Relaxed structures from a DFT study of C at the Σ11 (113)[1-10] symmetric tilt grain boundary in bcc Mo

They can include metastable forms and reference structures, such as a clean host or a free molecule. Learned potentials proposed many of the starting structures, and made any amorphous part.

A periodic cell (CMo168), relaxed in r2SCAN with the first 24 atoms held:
169
Lattice="6.6838 7.3892 0 -6.6838 7.3892 0 0 0 27.1508" pbc="T T T"
Mo -1.114 4.393 0.204
Mo 3.342 4.393 0.204
Mo -5.57 7.175 0.159
Mo -1.114 7.175 0.159
Mo 3.342 7.175 0.159
Mo 1.114 11.782 0.204
Mo -1.114 1.754 0.411
Mo -3.342 9.143 0.411
Mo 1.114 9.143 0.411
Mo -3.342 6.43 1.465
Mo 1.114 6.43 1.465
Mo 5.57 6.43 1.465
Mo -3.342 3.718 1.669
Mo 1.114 3.717 1.669
Mo -1.114 11.107 1.669
Mo -5.57 8.432 25.178
Mo -1.114 8.432 25.178
Mo 3.342 8.432 25.178
Mo 1.114 3.627 25.896
Mo -1.114 11.016 25.896
Mo 3.342 11.016 25.896
Mo -3.342 6.364 26.037
Mo 1.114 6.364 26.037
Mo 5.57 6.364 26.037
Mo -5.57 8.519 2.283
Mo -1.114 8.521 2.282
Mo 3.342 8.521 2.282
Mo -1.114 5.72 2.747
Mo 3.341 5.719 2.747
Mo 1.114 13.11 2.744
Mo -1.116 3.078 3.082
Mo -3.343 10.468 3.082
Mo 1.113 10.468 3.084
Mo -3.342 7.797 3.651
Mo 1.114 7.797 3.651
Mo 5.569 7.797 3.651
Mo -3.342 5.05 4.14
Mo 1.113 5.05 4.141
Mo -1.115 12.439 4.14
Mo 1.114 2.413 4.564
Mo -1.114 9.799 4.566
Mo 3.343 9.8 4.566
Mo -5.57 7.094 5.069
Mo -1.114 7.096 5.065
Mo 3.341 7.095 5.065
Mo -1.114 4.409 5.542
Mo 3.341 4.409 5.541
Mo 1.114 11.796 5.535
Mo -1.114 1.743 5.988
Mo -3.342 9.132 5.988
Mo 1.114 9.131 5.988
Mo -3.34 6.436 6.471
Mo 1.115 6.44 6.47
Mo 5.571 6.436 6.471
Mo -3.342 3.742 6.958
Mo 1.115 3.743 6.962
Mo -1.112 11.131 6.957
Mo -1.112 8.448 7.436
Mo 3.342 8.448 7.436
Mo -5.569 8.452 7.421
Mo -1.113 5.747 7.919
Mo 3.342 5.747 7.919
Mo 1.115 13.137 7.92
Mo -1.11 3.078 8.377
Mo -3.343 10.468 8.377
Mo 1.116 10.469 8.377
Mo -3.337 7.792 8.824
Mo 1.115 7.799 8.829
Mo 5.567 7.792 8.825
Mo -3.337 5.063 9.338
Mo 1.115 5.092 9.328
Mo -1.116 12.452 9.338
Mo 1.116 2.434 9.8
Mo -1.107 9.833 9.796
Mo 3.339 9.833 9.796
Mo -5.569 7.057 10.191
Mo -1.113 7.081 10.237
Mo 3.343 7.081 10.239
Mo -1.126 4.413 10.872
Mo 3.358 4.412 10.87
Mo 1.116 11.796 10.877
Mo -1.122 1.745 11.171
Mo -3.329 9.135 11.169
Mo 1.116 9.156 11.181
Mo -3.341 6.333 11.565
Mo 5.573 6.333 11.565
Mo 1.116 6.402 11.577
Mo 1.117 3.861 12.169
Mo -3.343 3.766 12.319
Mo -1.109 11.154 12.318
Mo -5.569 8.342 12.424
Mo -1.117 8.413 12.456
Mo 3.348 8.416 12.457
C 1.114 2.553 13.748
Mo -3.299 7.477 13.741
Mo 5.53 7.474 13.742
Mo 1.118 7.616 13.746
Mo -1.071 2.885 13.77
Mo -3.384 10.271 13.767
Mo 1.115 10.396 13.774
Mo -1.121 5.638 13.895
Mo 3.346 5.64 13.876
Mo 1.114 13.043 14.001
Mo -1.116 8.377 15.046
Mo 3.349 8.376 15.048
Mo -5.568 8.331 15.076
Mo -3.337 3.698 15.232
Mo -1.118 11.089 15.231
Mo 1.117 3.813 15.367
Mo -3.343 6.277 15.92
Mo 1.116 6.349 15.917
Mo 5.572 6.278 15.922
Mo -1.119 1.678 16.346
Mo -3.334 9.068 16.346
Mo 1.115 9.093 16.333
Mo -1.123 4.344 16.668
Mo 3.354 4.345 16.669
Mo 1.115 11.718 16.673
Mo -5.569 6.98 17.288
Mo -1.113 7.01 17.256
Mo 3.343 7.011 17.257
Mo 1.116 2.359 17.724
Mo -1.111 9.751 17.732
Mo 3.342 9.751 17.732
Mo -3.338 4.988 18.172
Mo 1.114 5.017 18.189
Mo -1.117 12.377 18.173
Mo -3.341 7.708 18.682
Mo 1.114 7.717 18.681
Mo 5.57 7.708 18.682
Mo -1.111 2.998 19.144
Mo -3.344 10.388 19.143
Mo 1.115 10.389 19.143
Mo -1.114 5.665 19.592
Mo 3.343 5.665 19.592
Mo 1.114 13.054 19.588
Mo -5.569 8.362 20.085
Mo -1.114 8.361 20.074
Mo 3.342 8.361 20.075
Mo 1.114 3.66 20.558
Mo -1.112 11.049 20.562
Mo 3.341 11.049 20.562
Mo -3.341 6.345 21.04
Mo 1.114 6.349 21.043
Mo 5.57 6.344 21.039
Mo -1.113 1.657 21.526
Mo -3.342 9.047 21.526
Mo 1.115 9.046 21.527
Mo -1.114 4.321 21.978
Mo 3.34 4.32 21.979
Mo 1.114 11.708 21.983
Mo -5.57 6.994 22.431
Mo -1.114 6.995 22.436
Mo 3.343 6.995 22.436
Mo 1.115 2.325 22.947
Mo -1.114 9.712 22.944
Mo 3.343 9.712 22.945
Mo -3.343 4.947 23.393
Mo 1.113 4.947 23.392
Mo -1.115 12.336 23.393
Mo -3.343 7.705 23.839
Mo 1.113 7.704 23.839
Mo 5.57 7.704 23.839
Mo -1.115 2.982 24.478
Mo -3.342 10.372 24.478
Mo 1.114 10.371 24.476
Mo -1.114 5.626 24.772
Mo 3.342 5.626 24.771
Mo 1.115 13.016 24.774

A periodic cell (CMo168), relaxed in r2SCAN with the first 24 atoms held:
169
Lattice="6.6838 7.3892 0 -6.6838 7.3892 0 0 0 27.1508" pbc="T T T"
Mo -1.114 4.393 0.204
Mo 3.342 4.393 0.204
Mo -5.57 7.175 0.159
Mo -1.114 7.175 0.159
Mo 3.342 7.175 0.159
Mo 1.114 11.782 0.204
Mo -1.114 1.754 0.411
Mo -3.342 9.143 0.411
Mo 1.114 9.143 0.411
Mo -3.342 6.43 1.465
Mo 1.114 6.43 1.465
Mo 5.57 6.43 1.465
Mo -3.342 3.718 1.669
Mo 1.114 3.717 1.669
Mo -1.114 11.107 1.669
Mo -5.57 8.432 25.178
Mo -1.114 8.432 25.178
Mo 3.342 8.432 25.178
Mo 1.114 3.627 25.896
Mo -1.114 11.016 25.896
Mo 3.342 11.016 25.896
Mo -3.342 6.364 26.037
Mo 1.114 6.364 26.037
Mo 5.57 6.364 26.037
Mo -5.568 8.511 2.287
Mo -1.111 8.51 2.288
Mo 3.343 8.51 2.288
Mo 1.115 13.098 2.75
Mo -1.112 5.709 2.752
Mo 3.343 5.709 2.751
Mo -1.113 3.064 3.087
Mo -3.341 10.453 3.082
Mo 1.116 10.453 3.086
Mo -3.337 7.778 3.66
Mo 1.119 7.778 3.662
Mo 5.572 7.78 3.659
Mo -3.339 5.029 4.144
Mo 1.118 5.031 4.146
Mo -1.111 12.42 4.143
Mo 1.118 2.391 4.568
Mo -1.107 9.779 4.569
Mo 3.348 9.777 4.576
Mo -5.565 7.069 5.069
Mo -1.108 7.065 5.075
Mo 3.347 7.07 5.075
Mo -1.107 4.38 5.548
Mo 3.347 4.382 5.545
Mo 1.122 11.768 5.543
Mo -1.108 1.712 6
Mo -3.334 9.1 5.991
Mo 1.122 9.096 6.006
Mo -3.33 6.398 6.48
Mo 1.124 6.399 6.49
Mo 5.575 6.402 6.481
Mo -3.334 3.709 6.968
Mo 1.122 3.71 6.963
Mo -1.104 11.096 6.961
Mo -5.564 8.406 7.432
Mo -1.098 8.406 7.438
Mo 3.35 8.406 7.454
Mo -1.098 5.699 7.94
Mo 3.349 5.707 7.93
Mo 1.121 13.094 7.921
Mo -1.107 3.038 8.394
Mo -3.325 10.423 8.374
Mo 1.13 10.426 8.385
Mo -3.325 7.735 8.828
Mo 5.566 7.739 8.843
Mo 1.133 7.732 8.873
Mo -3.332 5.032 9.357
Mo 1.13 5.017 9.369
Mo -1.098 12.424 9.35
Mo 1.122 2.362 9.756
Mo -1.087 9.778 9.778
Mo 3.361 9.795 9.804
Mo -5.552 7.024 10.24
Mo -1.092 7.038 10.24
Mo 3.336 7.023 10.285
Mo 3.392 4.357 10.822
Mo -1.112 4.374 10.95
Mo 1.126 11.756 10.87
Mo -1.101 1.687 11.181
Mo -3.278 9.059 11.152
Mo 1.127 9.109 11.18
Mo -3.329 6.307 11.61
Mo 5.582 6.3 11.609
Mo 1.062 6.234 11.718
Mo 1.312 3.511 12.173
Mo -1.089 11.1 12.282
Mo 3.313 11.108 12.314
Mo -5.57 8.308 12.456
Mo -1.107 8.37 12.454
Mo 3.342 8.383 12.465
C -0.046 4.736 12.984
Mo 3.358 5.657 13.617
Mo -1.145 2.984 13.715
Mo -3.377 7.644 13.745
Mo -3.298 10.405 13.739
Mo 5.559 7.56 13.767
Mo 1.124 7.68 13.772
Mo 1.108 10.405 13.767
Mo 1.127 13.035 13.753
Mo -1.232 5.826 14.155
Mo -5.606 8.468 15.033
Mo 3.342 8.431 15.05
Mo -1.127 8.482 15.051
Mo -3.366 3.763 15.234
Mo 1.106 3.828 15.15
Mo -1.121 11.174 15.219
Mo 5.554 6.341 15.917
Mo -3.412 6.367 15.905
Mo 1.12 6.38 15.909
Mo -1.125 1.772 16.304
Mo -3.372 9.161 16.316
Mo 1.101 9.157 16.344
Mo -1.134 4.409 16.644
Mo 3.319 4.411 16.625
Mo 1.088 11.789 16.656
Mo -5.59 7.075 17.243
Mo -1.143 7.072 17.241
Mo 3.331 7.073 17.26
Mo 1.096 2.436 17.704
Mo -1.136 9.814 17.726
Mo 3.33 9.813 17.719
Mo 1.095 5.053 18.147
Mo -3.364 5.056 18.157
Mo -1.13 12.439 18.16
Mo -3.361 7.768 18.663
Mo 1.095 7.766 18.666
Mo 5.557 7.766 18.666
Mo -1.127 3.049 19.124
Mo -3.359 10.437 19.125
Mo 1.099 10.437 19.138
Mo -1.129 5.711 19.569
Mo 3.327 5.708 19.576
Mo 1.098 13.101 19.579
Mo -5.584 8.406 20.064
Mo -1.13 8.405 20.067
Mo 3.33 8.405 20.07
Mo 1.101 3.701 20.544
Mo 3.33 11.091 20.548
Mo -1.127 11.089 20.554
Mo -3.354 6.384 21.026
Mo 1.101 6.381 21.025
Mo 5.559 6.381 21.028
Mo -1.123 1.692 21.517
Mo -3.354 9.08 21.519
Mo 1.105 9.079 21.521
Mo 3.332 4.35 21.965
Mo -1.123 4.352 21.966
Mo 1.104 11.74 21.969
Mo -5.579 7.023 22.425
Mo -1.122 7.021 22.425
Mo 3.335 7.021 22.424
Mo 1.108 2.347 22.94
Mo -1.121 9.734 22.941
Mo 3.336 9.736 22.942
Mo -3.35 4.968 23.384
Mo 1.107 4.967 23.382
Mo -1.122 12.357 23.386
Mo -3.347 7.721 23.835
Mo 1.11 7.72 23.835
Mo 5.565 7.721 23.835
Mo -1.117 2.995 24.471
Mo -3.346 10.384 24.472
Mo 1.11 10.384 24.473
Mo -1.116 5.637 24.766
Mo 3.339 5.636 24.766
Mo 1.111 13.026 24.766

A periodic cell (CMo168), relaxed in r2SCAN with the first 24 atoms held:
169
Lattice="6.6838 7.3892 0 -6.6838 7.3892 0 0 0 27.1508" pbc="T T T"
Mo -1.114 4.393 0.204
Mo 3.342 4.393 0.204
Mo -5.57 7.175 0.159
Mo -1.114 7.175 0.159
Mo 3.342 7.175 0.159
Mo 1.114 11.782 0.204
Mo -1.114 1.754 0.411
Mo -3.342 9.143 0.411
Mo 1.114 9.143 0.411
Mo -3.342 6.43 1.465
Mo 1.114 6.43 1.465
Mo 5.57 6.43 1.465
Mo -3.342 3.718 1.669
Mo 1.114 3.717 1.669
Mo -1.114 11.107 1.669
Mo -5.57 8.432 25.178
Mo -1.114 8.432 25.178
Mo 3.342 8.432 25.178
Mo 1.114 3.627 25.896
Mo -1.114 11.016 25.896
Mo 3.342 11.016 25.896
Mo -3.342 6.364 26.037
Mo 1.114 6.364 26.037
Mo 5.57 6.364 26.037
Mo -5.57 8.532 2.277
Mo -1.114 8.536 2.272
Mo 3.341 8.532 2.278
Mo -1.115 5.735 2.747
Mo 3.342 5.736 2.75
Mo 1.112 13.125 2.749
Mo -1.115 3.096 3.082
Mo -3.343 10.486 3.084
Mo 1.113 10.486 3.085
Mo -3.344 7.821 3.647
Mo 1.116 7.821 3.647
Mo 5.57 7.818 3.656
Mo -3.345 5.078 4.142
Mo 1.114 5.077 4.142
Mo -1.115 12.466 4.144
Mo 1.115 2.44 4.567
Mo -1.113 9.831 4.566
Mo 3.343 9.829 4.567
Mo -1.114 7.138 5.049
Mo -5.572 7.129 5.069
Mo 3.345 7.129 5.069
Mo -1.114 4.446 5.539
Mo 3.344 4.446 5.546
Mo 1.112 11.835 5.546
Mo -1.114 1.779 5.986
Mo -3.344 9.173 5.989
Mo 1.115 9.173 5.989
Mo -3.345 6.485 6.468
Mo 1.12 6.485 6.469
Mo 5.571 6.476 6.485
Mo -3.344 3.79 6.959
Mo 1.117 3.791 6.959
Mo -1.113 11.178 6.963
Mo -5.572 8.5 7.438
Mo -1.114 8.506 7.428
Mo 3.345 8.5 7.438
Mo -1.113 5.832 7.865
Mo 3.353 5.805 7.927
Mo 1.105 13.194 7.927
Mo -1.112 3.127 8.366
Mo -3.336 10.521 8.389
Mo 1.112 10.522 8.389
Mo -3.35 7.866 8.833
Mo 1.125 7.866 8.833
Mo 5.571 7.864 8.853
Mo -3.38 5.148 9.315
Mo 1.154 5.148 9.316
Mo -1.113 12.517 9.356
Mo 1.115 2.515 9.815
Mo -1.112 9.9 9.81
Mo 3.345 9.904 9.815
Mo -1.112 7.193 10.217
Mo -5.581 7.161 10.252
Mo 3.357 7.161 10.252
Mo -1.111 4.609 10.607
Mo 3.354 4.467 10.899
Mo 1.106 11.855 10.899
Mo -3.352 9.223 11.209
Mo 1.13 9.223 11.209
Mo -1.111 1.878 11.252
Mo -3.366 6.405 11.558
Mo 1.142 6.406 11.559
Mo 5.573 6.386 11.565
Mo -3.292 3.834 12.341
Mo 1.069 3.837 12.343
Mo -1.112 11.205 12.337
C -1.112 3.906 12.486
Mo -5.571 8.439 12.499
Mo -1.111 8.45 12.464
Mo 3.347 8.437 12.499
Mo 5.575 7.477 13.748
Mo -3.311 7.577 13.733
Mo 1.091 7.577 13.732
Mo -3.339 10.37 13.797
Mo 1.115 10.371 13.797
Mo -1.112 5.586 13.87
Mo 3.296 5.596 14.037
Mo 1.163 12.985 14.031
Mo -1.111 2.721 14.071
Mo -5.549 8.255 15.077
Mo -1.109 8.319 15.061
Mo 3.329 8.254 15.078
Mo 1.122 3.599 15.273
Mo -1.111 11.025 15.251
Mo 3.339 10.989 15.272
Mo -3.321 6.209 15.873
Mo 1.098 6.209 15.874
Mo 5.572 6.204 15.916
Mo -3.333 9.013 16.346
Mo 1.111 9.013 16.346
Mo -1.112 1.56 16.413
Mo -1.111 4.257 16.708
Mo 3.344 4.265 16.686
Mo 1.118 11.655 16.685
Mo -1.112 6.937 17.247
Mo -5.546 6.923 17.265
Mo 3.323 6.922 17.265
Mo -1.111 9.687 17.744
Mo 1.126 2.287 17.752
Mo 3.337 9.677 17.752
Mo -3.336 4.931 18.166
Mo 1.11 4.931 18.166
Mo -1.113 12.322 18.177
Mo -3.334 7.641 18.672
Mo 1.109 7.642 18.672
Mo 5.572 7.638 18.691
Mo -3.338 10.332 19.146
Mo 1.114 10.332 19.146
Mo -1.112 2.942 19.159
Mo -1.112 5.612 19.599
Mo 3.34 5.608 19.6
Mo 1.119 12.998 19.599
Mo -5.565 8.306 20.082
Mo -1.113 8.308 20.074
Mo 3.339 8.306 20.082
Mo 1.114 3.614 20.565
Mo -1.112 11.002 20.566
Mo 3.344 11.003 20.565
Mo -3.339 6.299 21.039
Mo 1.113 6.299 21.039
Mo 5.571 6.297 21.045
Mo -1.113 1.616 21.531
Mo -3.339 9.005 21.525
Mo 1.114 9.005 21.524
Mo -1.113 4.284 21.985
Mo 3.342 4.283 21.983
Mo 1.115 11.673 21.984
Mo -5.568 6.963 22.44
Mo -1.113 6.963 22.439
Mo 3.342 6.962 22.44
Mo 1.115 2.297 22.944
Mo -1.113 9.685 22.943
Mo 3.342 9.686 22.945
Mo -3.342 4.923 23.395
Mo 1.114 4.923 23.395
Mo -1.114 12.312 23.396
Mo -3.341 7.683 23.835
Mo 1.114 7.684 23.836
Mo 5.57 7.684 23.836
Mo -1.114 2.966 24.481
Mo -3.342 10.354 24.478
Mo 1.113 10.355 24.478
Mo -1.113 5.614 24.774
Mo 3.342 5.614 24.773
Mo 1.116 13.004 24.774

A periodic cell (CMo168), relaxed in r2SCAN with the first 24 atoms held:
169
Lattice="6.6838 7.3892 0 -6.6838 7.3892 0 0 0 27.1508" pbc="T T T"
Mo -1.114 4.393 0.204
Mo 3.342 4.393 0.204
Mo -5.57 7.175 0.159
Mo -1.114 7.175 0.159
Mo 3.342 7.175 0.159
Mo 1.114 11.782 0.204
Mo -1.114 1.754 0.411
Mo -3.342 9.143 0.411
Mo 1.114 9.143 0.411
Mo -3.342 6.43 1.465
Mo 1.114 6.43 1.465
Mo 5.57 6.43 1.465
Mo -3.342 3.718 1.669
Mo 1.114 3.717 1.669
Mo -1.114 11.107 1.669
Mo -5.57 8.432 25.178
Mo -1.114 8.432 25.178
Mo 3.342 8.432 25.178
Mo 1.114 3.627 25.896
Mo -1.114 11.016 25.896
Mo 3.342 11.016 25.896
Mo -3.342 6.364 26.037
Mo 1.114 6.364 26.037
Mo 5.57 6.364 26.037
Mo -5.57 8.504 2.284
Mo -1.114 8.505 2.284
Mo 3.341 8.505 2.284
Mo -1.115 5.7 2.745
Mo 3.341 5.7 2.745
Mo 1.114 13.09 2.745
Mo -1.115 3.052 3.076
Mo -3.343 10.441 3.078
Mo 1.113 10.441 3.078
Mo -3.342 7.764 3.657
Mo 1.113 7.765 3.657
Mo 5.569 7.765 3.656
Mo -3.342 5.014 4.135
Mo 1.113 5.014 4.135
Mo -1.115 12.403 4.135
Mo 1.115 2.372 4.563
Mo -1.114 9.761 4.564
Mo 3.342 9.761 4.562
Mo -5.568 7.049 5.061
Mo -1.114 7.049 5.062
Mo 3.34 7.049 5.061
Mo -1.114 4.358 5.532
Mo 3.341 4.357 5.533
Mo 1.114 11.746 5.533
Mo -1.114 1.685 5.984
Mo -3.341 9.075 5.989
Mo 1.113 9.075 5.99
Mo -3.339 6.372 6.474
Mo 1.113 6.373 6.474
Mo 5.571 6.37 6.468
Mo -1.113 11.067 6.949
Mo 1.114 3.679 6.95
Mo 3.343 11.068 6.951
Mo -5.566 8.373 7.427
Mo -1.114 8.376 7.434
Mo 3.338 8.373 7.427
Mo -1.113 5.676 7.909
Mo 3.339 5.671 7.908
Mo 1.118 13.061 7.908
Mo -1.112 3 8.357
Mo -3.339 10.391 8.37
Mo 1.113 10.391 8.37
Mo -3.334 7.7 8.839
Mo 1.109 7.701 8.839
Mo 5.571 7.695 8.82
Mo -3.336 4.982 9.346
Mo 1.109 4.983 9.345
Mo -1.113 12.372 9.335
Mo 1.124 2.341 9.762
Mo -1.112 9.739 9.772
Mo 3.335 9.729 9.763
Mo -5.546 6.972 10.239
Mo 3.322 6.971 10.239
Mo -1.113 6.988 10.254
Mo -1.112 4.305 10.814
Mo 3.343 4.312 10.834
Mo 1.117 11.701 10.834
Mo -1.112 1.599 11.097
Mo -3.334 9.055 11.168
Mo 1.11 9.055 11.168
Mo -3.321 6.246 11.622
Mo 1.096 6.246 11.623
Mo 5.572 6.239 11.584
Mo 1.12 3.633 12.242
Mo 3.339 11.024 12.243
Mo -1.112 11.058 12.265
Mo -5.55 8.283 12.431
Mo -1.111 8.343 12.448
Mo 3.327 8.283 12.431
Mo -1.112 2.724 13.438
Mo 3.292 5.596 13.519
Mo 1.165 12.985 13.528
Mo -1.113 5.598 13.706
Mo -3.342 10.368 13.717
Mo 1.116 10.37 13.718
Mo 5.573 7.471 13.753
Mo -3.313 7.569 13.77
Mo 1.091 7.572 13.77
C -1.113 3.88 15.034
Mo -5.57 8.411 15.013
Mo -1.11 8.424 15.048
Mo 3.348 8.411 15.013
Mo -3.295 3.799 15.179
Mo 1.07 3.799 15.18
Mo -1.112 11.168 15.182
Mo 5.572 6.346 15.935
Mo -3.366 6.366 15.943
Mo 1.142 6.366 15.942
Mo -1.113 1.835 16.26
Mo -3.353 9.179 16.303
Mo 1.129 9.18 16.304
Mo 3.354 4.419 16.618
Mo 1.106 11.809 16.618
Mo -1.112 4.557 16.915
Mo -5.582 7.106 17.251
Mo -1.112 7.139 17.284
Mo 3.357 7.106 17.25
Mo 1.116 2.458 17.703
Mo -1.111 9.844 17.708
Mo 3.345 9.848 17.703
Mo -3.381 5.091 18.195
Mo 1.155 5.091 18.194
Mo -1.113 12.459 18.154
Mo -3.35 7.803 18.678
Mo 1.125 7.803 18.679
Mo 5.571 7.801 18.658
Mo -3.336 10.457 19.128
Mo 1.112 10.456 19.129
Mo -1.112 3.061 19.153
Mo 3.354 5.735 19.578
Mo -1.113 5.761 19.642
Mo 1.105 13.124 19.578
Mo -5.571 8.427 20.071
Mo -1.113 8.433 20.082
Mo 3.345 8.427 20.07
Mo -3.344 3.72 20.558
Mo 1.118 3.72 20.558
Mo -1.113 11.107 20.553
Mo -3.346 6.406 21.043
Mo 1.119 6.405 21.043
Mo 5.57 6.396 21.027
Mo -1.113 1.704 21.529
Mo -3.343 9.098 21.527
Mo 1.117 9.098 21.527
Mo -1.113 4.364 21.977
Mo 3.344 4.365 21.97
Mo 1.112 11.754 21.97
Mo -5.571 7.035 22.428
Mo -1.113 7.043 22.447
Mo 3.346 7.035 22.428
Mo 1.115 2.358 22.945
Mo -1.113 9.747 22.946
Mo 3.344 9.747 22.945
Mo -3.345 4.978 23.39
Mo 1.115 4.979 23.39
Mo -1.115 12.367 23.387
Mo -3.344 7.732 23.843
Mo 1.117 7.732 23.843
Mo 5.57 7.729 23.834
Mo -1.114 3.002 24.479
Mo -3.342 10.392 24.476
Mo 1.114 10.392 24.475
Mo -1.113 5.641 24.77
Mo 3.344 5.642 24.768
Mo 1.113 13.031 24.769

A periodic cell (CMo168), relaxed in r2SCAN with the first 24 atoms held:
169
Lattice="6.6838 7.3892 0 -6.6838 7.3892 0 0 0 27.1508" pbc="T T T"
Mo -1.114 4.393 0.204
Mo 3.342 4.393 0.204
Mo -5.57 7.175 0.159
Mo -1.114 7.175 0.159
Mo 3.342 7.175 0.159
Mo 1.114 11.782 0.204
Mo -1.114 1.754 0.411
Mo -3.342 9.143 0.411
Mo 1.114 9.143 0.411
Mo -3.342 6.43 1.465
Mo 1.114 6.43 1.465
Mo 5.57 6.43 1.465
Mo -3.342 3.718 1.669
Mo 1.114 3.717 1.669
Mo -1.114 11.107 1.669
Mo -5.57 8.432 25.178
Mo -1.114 8.432 25.178
Mo 3.342 8.432 25.178
Mo 1.114 3.627 25.896
Mo -1.114 11.016 25.896
Mo 3.342 11.016 25.896
Mo -3.342 6.364 26.037
Mo 1.114 6.364 26.037
Mo 5.57 6.364 26.037
Mo -5.566 8.527 2.284
Mo -1.11 8.527 2.281
Mo 3.348 8.526 2.281
Mo -1.109 5.728 2.749
Mo 3.346 5.728 2.753
Mo 1.116 13.119 2.751
Mo -1.109 3.086 3.089
Mo -3.338 10.477 3.087
Mo 1.119 10.478 3.083
Mo 1.122 7.81 3.65
Mo -3.336 7.81 3.654
Mo 5.579 7.809 3.656
Mo -3.334 5.065 4.145
Mo -1.107 12.456 4.147
Mo 1.123 5.062 4.15
Mo 1.126 2.426 4.578
Mo -1.105 9.82 4.565
Mo 3.356 9.817 4.569
Mo -5.56 7.115 5.076
Mo -1.104 7.114 5.064
Mo 3.357 7.115 5.072
Mo -1.1 4.429 5.547
Mo 1.125 11.823 5.547
Mo 3.355 4.428 5.555
Mo -1.097 1.767 6.006
Mo -3.331 9.155 5.995
Mo 1.129 9.158 5.98
Mo -3.334 6.461 6.477
Mo 1.135 6.461 6.471
Mo 5.59 6.465 6.488
Mo -3.329 3.77 6.965
Mo 1.134 3.764 6.983
Mo -1.098 11.163 6.965
Mo -1.094 8.481 7.421
Mo 3.37 8.486 7.431
Mo -5.559 8.488 7.46
Mo -1.101 5.775 7.908
Mo 3.373 5.779 7.932
Mo 1.126 13.17 7.941
Mo -1.095 3.122 8.397
Mo -3.318 10.493 8.403
Mo 1.138 10.511 8.378
Mo -3.333 7.807 8.817
Mo 1.142 7.846 8.796
Mo 5.602 7.839 8.865
Mo 1.132 5.133 9.309
Mo -3.332 5.109 9.354
Mo -1.089 12.507 9.361
Mo -1.069 9.876 9.784
Mo 3.361 9.88 9.804
Mo 1.145 2.54 9.897
Mo -1.086 7.11 10.194
Mo 3.389 7.137 10.22
Mo -5.555 7.125 10.28
Mo 3.334 4.438 10.926
Mo -1.124 4.493 10.901
Mo 1.121 11.829 10.896
Mo -3.157 9.042 11.13
Mo -1.127 1.836 11.208
Mo 1.137 9.191 11.172
Mo 1.15 6.463 11.503
Mo -3.351 6.352 11.617
Mo 5.584 6.375 11.613
C 2.128 2.952 11.889
Mo -3.366 3.791 12.336
Mo -1.084 11.161 12.324
Mo -1.058 8.384 12.456
Mo 3.335 8.433 12.457
Mo -5.561 8.551 12.477
Mo 0.896 4.284 12.721
Mo 1.109 7.537 13.712
Mo -3.364 7.638 13.729
Mo 5.551 7.65 13.737
Mo -1.231 2.991 13.835
Mo -3.352 10.388 13.75
Mo 1.101 10.385 13.784
Mo 1.097 13.029 13.987
Mo 3.367 5.644 14.111
Mo -1.239 5.635 14.151
Mo -5.595 8.319 15.047
Mo -1.132 8.337 15.036
Mo 3.306 8.312 15.048
Mo -1.111 11.042 15.25
Mo 1.083 3.613 15.327
Mo 3.282 11.026 15.273
Mo -3.369 6.243 15.849
Mo 1.084 6.213 15.862
Mo 5.556 6.245 15.854
Mo -3.358 9.037 16.334
Mo 1.086 9.012 16.332
Mo -1.15 1.637 16.359
Mo -1.155 4.283 16.702
Mo 3.336 4.283 16.677
Mo 1.091 11.672 16.683
Mo -5.589 6.959 17.244
Mo -1.139 6.961 17.247
Mo 3.319 6.955 17.247
Mo 1.095 2.308 17.744
Mo -1.129 9.699 17.731
Mo 3.315 9.693 17.741
Mo -3.367 4.957 18.165
Mo 1.092 4.956 18.167
Mo -1.133 12.347 18.158
Mo -3.359 7.658 18.661
Mo 1.093 7.655 18.662
Mo 5.55 7.658 18.663
Mo -1.132 2.959 19.147
Mo -3.357 10.348 19.136
Mo 1.095 10.347 19.135
Mo -1.132 5.628 19.588
Mo 3.327 5.626 19.584
Mo 1.096 13.017 19.587
Mo -5.585 8.325 20.072
Mo -1.129 8.325 20.072
Mo 3.325 8.323 20.075
Mo 1.101 3.63 20.559
Mo -1.127 11.016 20.555
Mo 3.325 11.018 20.556
Mo -3.356 6.314 21.033
Mo 1.1 6.313 21.035
Mo 5.558 6.312 21.033
Mo -1.126 1.627 21.518
Mo -3.352 9.017 21.516
Mo 1.102 9.016 21.518
Mo -1.126 4.296 21.979
Mo 3.332 4.295 21.976
Mo 1.102 11.684 21.975
Mo -5.579 6.973 22.433
Mo -1.123 6.972 22.432
Mo 3.332 6.971 22.433
Mo 1.106 2.305 22.941
Mo -1.121 9.694 22.942
Mo 3.333 9.695 22.943
Mo -3.351 4.931 23.389
Mo 1.106 4.931 23.39
Mo -1.122 12.32 23.389
Mo -3.347 7.69 23.832
Mo 1.109 7.69 23.833
Mo 5.565 7.69 23.833
Mo -1.118 2.971 24.474
Mo -3.347 10.36 24.473
Mo 1.109 10.359 24.475
Mo -1.116 5.618 24.771
Mo 3.339 5.618 24.77
Mo 1.111 13.007 24.769
